Relaxed structures: P42/mnm GeO2(100) on Immm CsO(010)

5 cells of GeO2(100) on 2 of CsO(010), with [010] along [100]; the film is strained by +4.1% and −2.7% in the plane and −0.6% along its normal. The learned potential PET-MAD placed the film on the substrate, for up to three pairs of terminations. DFT then relaxed up to 6 Å on each side of the interface, with the rest of the substrate held and the rest of the film rigid, and the same atoms of each slab alone.

The interface (24 Cs, 40 Ge and 104 O atoms), relaxed in r2SCAN+rVV10:
168
Lattice="4.2807 0 0 0 14.9694 0 0 0 50.4" pbc="T T F"
O 4.278 0.007 6.716
O 4.278 7.491 6.716
Cs 2.135 1.794 7.261
Cs 2.141 5.698 7.253
Cs 2.135 9.279 7.261
Cs 2.141 13.183 7.253
O 4.28 7.48 8.219
O 4.28 14.965 8.219
O 2.139 3.742 9.749
O 2.139 11.226 9.749
Cs 0.001 1.9 10.53
Cs 4.277 5.59 10.528
Cs 0.001 9.384 10.53
Cs 4.277 13.075 10.528
O 2.14 3.742 11.26
O 2.14 11.227 11.26
O 0 0 12.945
O 0 7.485 12.945
Cs 2.14 1.863 13.698
Cs 2.14 5.622 13.698
Cs 2.14 9.347 13.698
Cs 2.14 13.107 13.698
O 0 0 14.451
O 0 7.485 14.451
O 2.14 3.742 16.137
O 2.14 11.227 16.137
Cs 0 1.88 16.89
Cs 0 5.605 16.89
Cs 0 9.364 16.89
Cs 0 13.09 16.89
O 2.14 3.742 17.643
O 2.14 11.227 17.643
O 0.013 7.46 19.327
O 0.011 14.945 19.352
Cs 2.15 1.832 20.129
Cs 2.152 5.604 20.103
Cs 2.153 9.321 20.095
Cs 2.151 13.094 20.14
O 0.014 7.467 20.804
O 0.011 14.953 20.826
O 2.153 3.717 22.35
O 2.168 11.182 22.349
Cs 4.27 5.525 23.422
Cs 0.004 9.362 23.418
Cs 0.002 1.864 23.551
Cs 0.015 13.015 23.568
O 2.132 3.7 23.787
O 2.146 11.184 23.787
O 0.562 2.886 26.338
O 0.618 5.91 26.306
O 0.615 8.874 26.305
O 0.574 11.901 26.334
O 0.653 14.877 26.275
Ge 1.14 1.403 27.306
Ge 1.133 4.394 27.281
Ge 1.144 7.391 27.316
Ge 1.129 10.393 27.281
Ge 1.149 13.381 27.305
O 2.186 2.898 28.055
O 2.187 5.898 28.066
O 2.187 8.889 28.06
O 2.19 11.88 28.059
O 2.179 14.882 28.073
O 4.237 1.394 28.674
O 4.251 4.397 28.672
O 4.244 7.388 28.681
O 4.246 10.381 28.673
O 4.246 13.392 28.674
Ge 3.349 2.903 29.495
Ge 3.353 5.891 29.502
Ge 3.352 8.888 29.5
Ge 3.357 11.882 29.496
Ge 3.349 14.875 29.509
O 2.493 1.401 30.319
O 2.499 4.397 30.326
O 2.501 7.39 30.33
O 2.502 10.389 30.326
O 2.5 13.376 30.328
O 0.36 2.898 30.837
O 0.366 5.893 30.838
O 0.371 8.888 30.835
O 0.37 11.883 30.837
O 0.363 14.874 30.849
Ge 1.211 1.401 31.684
Ge 1.211 4.395 31.684
Ge 1.211 7.389 31.684
Ge 1.211 10.383 31.684
Ge 1.211 13.377 31.684
O 2.046 2.902 32.538
O 2.046 5.896 32.538
O 2.046 8.89 32.538
O 2.046 11.884 32.538
O 2.046 14.878 32.538
O 4.187 1.406 33.019
O 4.187 4.4 33.019
O 4.187 7.394 33.019
O 4.187 10.388 33.019
O 4.187 13.382 33.019
Ge 3.352 2.897 33.871
Ge 3.352 5.891 33.871
Ge 3.352 8.885 33.871
Ge 3.352 11.879 33.871
Ge 3.352 14.873 33.871
O 2.516 1.398 34.724
O 2.516 4.392 34.724
O 2.516 7.386 34.724
O 2.516 10.38 34.724
O 2.516 13.374 34.724
O 0.376 2.896 35.207
O 0.376 5.89 35.207
O 0.376 8.883 35.207
O 0.376 11.877 35.207
O 0.376 14.871 35.207
Ge 1.211 1.401 36.057
Ge 1.211 4.395 36.057
Ge 1.211 7.389 36.057
Ge 1.211 10.383 36.057
Ge 1.211 13.377 36.057
O 2.046 2.902 36.911
O 2.046 5.896 36.911
O 2.046 8.89 36.911
O 2.046 11.884 36.911
O 2.046 14.878 36.911
O 4.187 1.406 37.392
O 4.187 4.4 37.392
O 4.187 7.394 37.392
O 4.187 10.388 37.392
O 4.187 13.382 37.392
Ge 3.352 2.897 38.244
Ge 3.352 5.891 38.244
Ge 3.352 8.885 38.244
Ge 3.352 11.879 38.244
Ge 3.352 14.873 38.244
O 2.507 1.402 39.083
O 2.507 4.396 39.083
O 2.507 7.39 39.083
O 2.507 10.384 39.083
O 2.507 13.378 39.083
O 0.366 2.899 39.593
O 0.366 5.893 39.593
O 0.366 8.887 39.593
O 0.366 11.881 39.593
O 0.366 14.875 39.593
Ge 1.213 1.401 40.428
Ge 1.213 4.395 40.428
Ge 1.213 7.389 40.428
Ge 1.213 10.383 40.428
Ge 1.213 13.376 40.428
O 2.113 2.898 41.235
O 2.113 5.892 41.235
O 2.113 8.886 41.235
O 2.113 11.879 41.235
O 2.113 14.873 41.235
O 0.051 1.402 41.854
O 0.051 4.396 41.854
O 0.051 7.39 41.854
O 0.051 10.384 41.854
O 0.051 13.378 41.854
Ge 3.26 2.89 42.639
Ge 3.26 5.884 42.639
Ge 3.26 8.878 42.639
Ge 3.26 11.872 42.639
Ge 3.26 14.866 42.639
O 2.745 1.393 43.589
O 2.745 4.386 43.589
O 2.745 7.38 43.589
O 2.745 10.374 43.589
O 2.745 13.368 43.589

The strained slab of P42/mnm GeO2(100) alone (40 Ge and 80 O atoms), relaxed in r2SCAN+rVV10:
120
Lattice="4.2807 0 0 0 14.9694 0 0 0 30.72" pbc="T T F"
O 0.586 2.894 6.735
O 0.586 5.889 6.736
O 0.587 8.882 6.736
O 0.586 11.875 6.736
O 0.586 14.87 6.735
Ge 1.101 1.398 7.686
Ge 1.1 4.392 7.686
Ge 1.1 7.386 7.687
Ge 1.1 10.379 7.687
Ge 1.1 13.373 7.686
O 2.172 2.904 8.471
O 2.171 5.897 8.472
O 2.173 8.891 8.471
O 2.172 11.884 8.471
O 2.172 14.878 8.471
O 4.233 1.403 9.089
O 4.233 4.398 9.089
O 4.234 7.391 9.09
O 4.233 10.386 9.089
O 4.233 13.379 9.09
Ge 3.332 2.901 9.897
Ge 3.332 5.894 9.897
Ge 3.333 8.889 9.897
Ge 3.332 11.882 9.897
Ge 3.332 14.876 9.897
O 2.484 1.405 10.731
O 2.484 4.399 10.731
O 2.484 7.393 10.731
O 2.485 10.387 10.732
O 2.484 13.381 10.731
O 0.343 2.901 11.243
O 0.344 5.894 11.242
O 0.344 8.889 11.242
O 0.344 11.883 11.242
O 0.344 14.876 11.242
Ge 1.19 1.402 12.08
Ge 1.19 4.396 12.08
Ge 1.19 7.39 12.08
Ge 1.19 10.384 12.08
Ge 1.19 13.378 12.08
O 2.025 2.904 12.934
O 2.025 5.897 12.934
O 2.025 8.891 12.934
O 2.025 11.885 12.934
O 2.025 14.879 12.934
O 4.165 1.407 13.415
O 4.165 4.401 13.415
O 4.165 7.395 13.415
O 4.165 10.389 13.415
O 4.165 13.383 13.415
Ge 3.33 2.898 14.267
Ge 3.33 5.892 14.267
Ge 3.33 8.886 14.267
Ge 3.33 11.88 14.267
Ge 3.33 14.874 14.267
O 2.494 1.399 15.12
O 2.494 4.393 15.12
O 2.494 7.387 15.12
O 2.494 10.381 15.12
O 2.494 13.375 15.12
O 0.354 2.897 15.603
O 0.354 5.891 15.603
O 0.354 8.885 15.603
O 0.354 11.879 15.603
O 0.354 14.872 15.603
Ge 1.19 1.402 16.453
Ge 1.19 4.396 16.453
Ge 1.19 7.39 16.453
Ge 1.19 10.384 16.453
Ge 1.19 13.378 16.453
O 2.025 2.904 17.307
O 2.025 5.897 17.307
O 2.025 8.891 17.307
O 2.025 11.885 17.307
O 2.025 14.879 17.307
O 4.165 1.407 17.788
O 4.165 4.401 17.788
O 4.165 7.395 17.788
O 4.165 10.389 17.788
O 4.165 13.383 17.788
Ge 3.33 2.898 18.64
Ge 3.33 5.892 18.64
Ge 3.33 8.886 18.64
Ge 3.33 11.88 18.64
Ge 3.33 14.874 18.64
O 2.485 1.403 19.479
O 2.485 4.397 19.479
O 2.485 7.391 19.479
O 2.485 10.385 19.479
O 2.485 13.379 19.479
O 0.344 2.9 19.99
O 0.344 5.894 19.99
O 0.344 8.888 19.99
O 0.344 11.882 19.99
O 0.344 14.876 19.99
Ge 1.192 1.402 20.825
Ge 1.192 4.396 20.825
Ge 1.192 7.39 20.825
Ge 1.192 10.384 20.825
Ge 1.192 13.377 20.825
O 2.091 2.899 21.631
O 2.091 5.893 21.631
O 2.091 8.887 21.631
O 2.091 11.88 21.631
O 2.091 14.874 21.631
O 0.03 1.403 22.25
O 0.03 4.397 22.25
O 0.03 7.391 22.25
O 0.03 10.385 22.25
O 0.03 13.379 22.25
Ge 3.239 2.892 23.035
Ge 3.239 5.885 23.035
Ge 3.239 8.879 23.035
Ge 3.239 11.873 23.035
Ge 3.239 14.867 23.035
O 2.724 1.394 23.985
O 2.724 4.388 23.985
O 2.724 7.381 23.985
O 2.724 10.375 23.985
O 2.724 13.369 23.985
